Relaxed structures: Fm-3m Al(111) on Pbam Y4C5(010)

7 cells of Al(111) on 2 of Y4C5(010), with [12-3] along [001]; the film is strained by +1.9% and −1.6% in the plane and +0.1% along its normal. The learned potential PET-MAD placed the film on the substrate, for up to three pairs of terminations. DFT then relaxed up to 6 Å on each side of the interface, with the rest of the substrate held and the rest of the film rigid, and the same atoms of each slab alone.

The interface (42 Al, 20 C and 16 Y atoms), relaxed in r2SCAN+rVV10:
78
Lattice="-7.3226 0 0 -3.6613 -6.5671 0 0 0 38.4" pbc="T T F"
C -5.495 -2.232 6.993
C -1.833 -2.232 6.993
Y -7.328 -0.622 7.43
Y -3.667 -0.622 7.43
C -9.156 -5.583 7.875
C -5.495 -5.583 7.875
C -5.498 -2.227 8.289
C -1.837 -2.227 8.289
Y -7.326 -3.907 8.626
Y -3.664 -3.907 8.626
C -9.156 -5.927 9.153
C -5.495 -5.927 9.153
Y -5.495 -1.661 10.596
Y -1.833 -1.661 10.596
C -7.325 -3.291 11.028
C -3.664 -3.291 11.028
Y -9.153 -4.885 11.555
Y -5.492 -4.885 11.555
C -1.834 -0.613 12.934
C -5.496 -0.62 12.956
Y -7.323 -2.612 13.406
Y -3.669 -2.614 13.409
C -5.502 -4.208 13.828
C -9.155 -4.212 13.865
C -5.503 -0.954 14.241
C -1.833 -0.961 14.213
Y -7.327 -5.896 14.644
Y -3.673 -5.88 14.645
C -5.505 -3.976 15.143
C -9.154 -4.041 15.188
Y -5.511 -1.58 16.534
Y -1.818 -1.638 16.486
C -3.701 -6.547 16.951
C -3.636 -0.045 16.967
Y -5.52 -4.906 17.387
Y -9.141 -5.013 17.5
Al -3.417 -0.638 18.884
Al -0.287 -0.392 18.89
Al -8.839 -2.753 19.684
Al -5.829 -2.295 19.792
Al -3.871 -4.276 19.942
Al -6.835 -4.816 20.101
Al -9.151 -6.161 20.302
Al -2.95 -2.892 22.14
Al -7.682 -1.974 22.096
Al -2.491 -0.123 22.141
Al -3.552 -5.768 22.305
Al -5.562 -3.857 22.263
Al -5.055 -1.139 22.336
Al -8.224 -4.766 22.373
Al -7.712 -6.367 24.578
Al -5.097 -5.429 24.578
Al -9.804 -4.491 24.578
Al -7.189 -3.552 24.578
Al -4.574 -2.614 24.578
Al -1.958 -1.676 24.578
Al -6.666 -0.738 24.578
Al -9.281 -6.054 26.878
Al -6.666 -5.116 26.878
Al -4.051 -4.178 26.878
Al -8.758 -3.24 26.878
Al -6.143 -2.301 26.878
Al -3.527 -1.363 26.878
Al -0.912 -0.425 26.878
Al -3.544 -5.731 29.172
Al -8.252 -4.792 29.172
Al -5.637 -3.854 29.172
Al -3.021 -2.916 29.172
Al -7.729 -1.978 29.172
Al -5.114 -1.04 29.172
Al -2.498 -0.102 29.172
Al -7.742 -6.343 31.49
Al -5.127 -5.405 31.49
Al -2.512 -4.466 31.49
Al -7.219 -3.528 31.49
Al -4.604 -2.59 31.49
Al -1.989 -1.652 31.49
Al -6.696 -0.714 31.49

The slab of Pbam Y4C5(010) alone (20 C and 16 Y atoms), relaxed in r2SCAN+rVV10:
36
Lattice="-7.3226 0 0 -3.6613 -6.5671 0 0 0 24" pbc="T T F"
C -5.495 -2.232 6.802
C -1.833 -2.232 6.802
Y -7.328 -0.622 7.239
Y -3.667 -0.622 7.239
C -9.156 -5.583 7.683
C -5.495 -5.583 7.683
C -5.498 -2.227 8.097
C -1.837 -2.227 8.097
Y -7.326 -3.907 8.434
Y -3.664 -3.907 8.434
C -9.156 -5.927 8.961
C -5.495 -5.927 8.961
Y -5.495 -1.661 10.404
Y -1.833 -1.661 10.404
C -7.325 -3.291 10.837
C -3.664 -3.291 10.837
Y -9.153 -4.885 11.364
Y -5.492 -4.885 11.364
C -5.492 -0.569 12.767
C -1.831 -0.569 12.767
Y -7.323 -2.644 13.224
Y -3.662 -2.644 13.224
C -9.153 -4.22 13.662
C -5.492 -4.22 13.662
C -5.492 -1.022 14.013
C -1.831 -1.022 14.013
Y -7.323 -5.9 14.404
Y -3.662 -5.9 14.404
C -9.154 -4.119 14.997
C -5.492 -4.119 14.997
Y -5.497 -1.607 16.315
Y -1.835 -1.607 16.315
C -7.324 -6.562 16.741
C -3.663 -6.562 16.741
Y -9.152 -5.101 17.216
Y -5.491 -5.101 17.216

The strained slab of Fm-3m Al(111) alone (42 Al atoms), relaxed in r2SCAN+rVV10:
42
Lattice="-7.3226 0 0 -3.6613 -6.5671 0 0 0 25.6" pbc="T T F"
Al -9.25 -6.063 7.039
Al -6.635 -5.125 7.039
Al -4.02 -4.187 7.039
Al -8.727 -3.249 7.039
Al -6.112 -2.311 7.039
Al -3.497 -1.373 7.039
Al -0.881 -0.434 7.039
Al -3.507 -5.734 9.356
Al -8.215 -4.796 9.356
Al -5.599 -3.858 9.356
Al -2.984 -2.92 9.356
Al -7.691 -1.981 9.356
Al -5.076 -1.043 9.356
Al -2.461 -0.105 9.356
Al -7.716 -6.342 11.65
Al -5.1 -5.404 11.65
Al -9.808 -4.466 11.65
Al -7.193 -3.528 11.65
Al -4.577 -2.59 11.65
Al -1.962 -1.652 11.65
Al -6.669 -0.713 11.65
Al -9.285 -6.03 13.949
Al -6.67 -5.091 13.949
Al -4.054 -4.153 13.949
Al -8.762 -3.215 13.949
Al -6.147 -2.277 13.949
Al -3.531 -1.339 13.949
Al -0.916 -0.401 13.949
Al -3.548 -5.706 16.244
Al -8.256 -4.768 16.244
Al -5.64 -3.83 16.244
Al -3.025 -2.891 16.244
Al -7.733 -1.953 16.244
Al -5.117 -1.015 16.244
Al -2.502 -0.077 16.244
Al -7.746 -6.318 18.561
Al -5.131 -5.38 18.561
Al -2.516 -4.442 18.561
Al -7.223 -3.504 18.561
Al -4.608 -2.566 18.561
Al -1.993 -1.627 18.561
Al -6.7 -0.689 18.561

The interface (42 Al, 20 C and 16 Y atoms), relaxed in r2SCAN+rVV10:
78
Lattice="-7.3226 0 0 -3.6613 -6.5671 0 0 0 38.4" pbc="T T F"
Y -5.496 -1.56 7.403
Y -1.835 -1.56 7.403
C -7.326 -0.076 7.902
C -3.664 -0.076 7.902
Y -9.153 -4.989 8.289
Y -5.492 -4.989 8.289
C -5.493 -2.556 9.603
C -1.832 -2.556 9.603
Y -7.322 -0.709 10.223
Y -3.66 -0.709 10.223
C -9.153 -5.609 10.567
C -5.491 -5.609 10.567
C -5.494 -2.372 10.93
C -1.833 -2.372 10.93
Y -7.322 -3.991 11.389
Y -3.661 -3.991 11.389
C -9.156 -5.906 11.868
C -5.495 -5.906 11.868
Y -5.502 -1.692 13.249
Y -1.841 -1.699 13.239
C -7.336 -3.297 13.73
C -3.669 -3.297 13.746
Y -9.158 -4.912 14.217
Y -5.513 -4.912 14.229
C -5.529 -0.727 15.648
C -1.856 -0.565 15.592
Y -7.315 -2.71 16.108
Y -3.723 -2.669 16.114
C -9.175 -4.281 16.458
C -5.52 -4.317 16.542
C -1.838 -1.138 16.787
C -5.577 -1.06 16.944
Y -3.676 -5.876 17.043
Y -7.353 -5.929 17.169
C -9.139 -4.035 17.823
C -5.495 -4.155 17.92
Al -1.674 -2.003 18.603
Al -6.075 -1.293 18.902
Al -4.184 -3.326 19.437
Al -6.848 -3.991 19.501
Al -9.341 -5.152 19.572
Al -4.705 -6.156 19.754
Al -3.637 -0.54 19.849
Al -8.389 -3.852 21.799
Al -5.762 -2.906 21.771
Al -6.297 -5.713 21.927
Al -3.678 -4.785 21.867
Al -3.146 -2.059 21.92
Al -7.874 -1.116 21.892
Al -5.313 -0.134 21.903
Al -10.504 -6.385 24.192
Al -7.889 -5.447 24.192
Al -5.274 -4.508 24.192
Al -2.659 -3.57 24.192
Al -7.366 -2.632 24.192
Al -4.751 -1.694 24.192
Al -2.136 -0.756 24.192
Al -4.751 -6.072 26.492
Al -9.458 -5.134 26.492
Al -6.843 -4.196 26.492
Al -4.228 -3.258 26.492
Al -1.612 -2.319 26.492
Al -6.32 -1.381 26.492
Al -3.705 -0.443 26.492
Al -6.337 -5.748 28.786
Al -3.721 -4.81 28.786
Al -8.429 -3.872 28.786
Al -5.814 -2.934 28.786
Al -3.199 -1.996 28.786
Al -7.906 -1.058 28.786
Al -5.291 -0.119 28.786
Al -10.535 -6.361 31.104
Al -7.919 -5.423 31.104
Al -5.304 -4.484 31.104
Al -2.689 -3.546 31.104
Al -7.396 -2.608 31.104
Al -4.781 -1.67 31.104
Al -2.166 -0.732 31.104

The slab of Pbam Y4C5(010) alone (20 C and 16 Y atoms), relaxed in r2SCAN+rVV10:
36
Lattice="-7.3226 0 0 -3.6613 -6.5671 0 0 0 24" pbc="T T F"
Y -5.496 -1.56 6.8
Y -1.835 -1.56 6.8
C -7.326 -0.076 7.299
C -3.664 -0.076 7.299
Y -9.153 -4.989 7.686
Y -5.492 -4.989 7.686
C -5.493 -2.556 9
C -1.832 -2.556 9
Y -7.322 -0.709 9.62
Y -3.66 -0.709 9.62
C -9.153 -5.609 9.964
C -5.491 -5.609 9.964
C -5.494 -2.372 10.327
C -1.833 -2.372 10.327
Y -7.322 -3.991 10.787
Y -3.661 -3.991 10.787
C -9.156 -5.906 11.265
C -5.495 -5.906 11.265
Y -5.468 -1.722 12.632
Y -1.857 -1.722 12.632
C -7.323 -3.279 13.148
C -3.662 -3.31 13.225
Y -9.152 -4.943 13.607
Y -5.495 -4.942 13.607
C -5.489 -0.574 14.971
C -1.832 -0.576 14.969
Y -7.322 -2.637 15.423
Y -3.662 -2.791 15.657
C -9.059 -4.29 15.958
C -5.589 -4.287 15.96
C -5.487 -1.016 16.207
C -1.832 -1.012 16.205
Y -7.321 -5.961 16.701
Y -3.656 -6.066 16.957
C -9.276 -4.471 17.224
C -5.354 -4.472 17.223
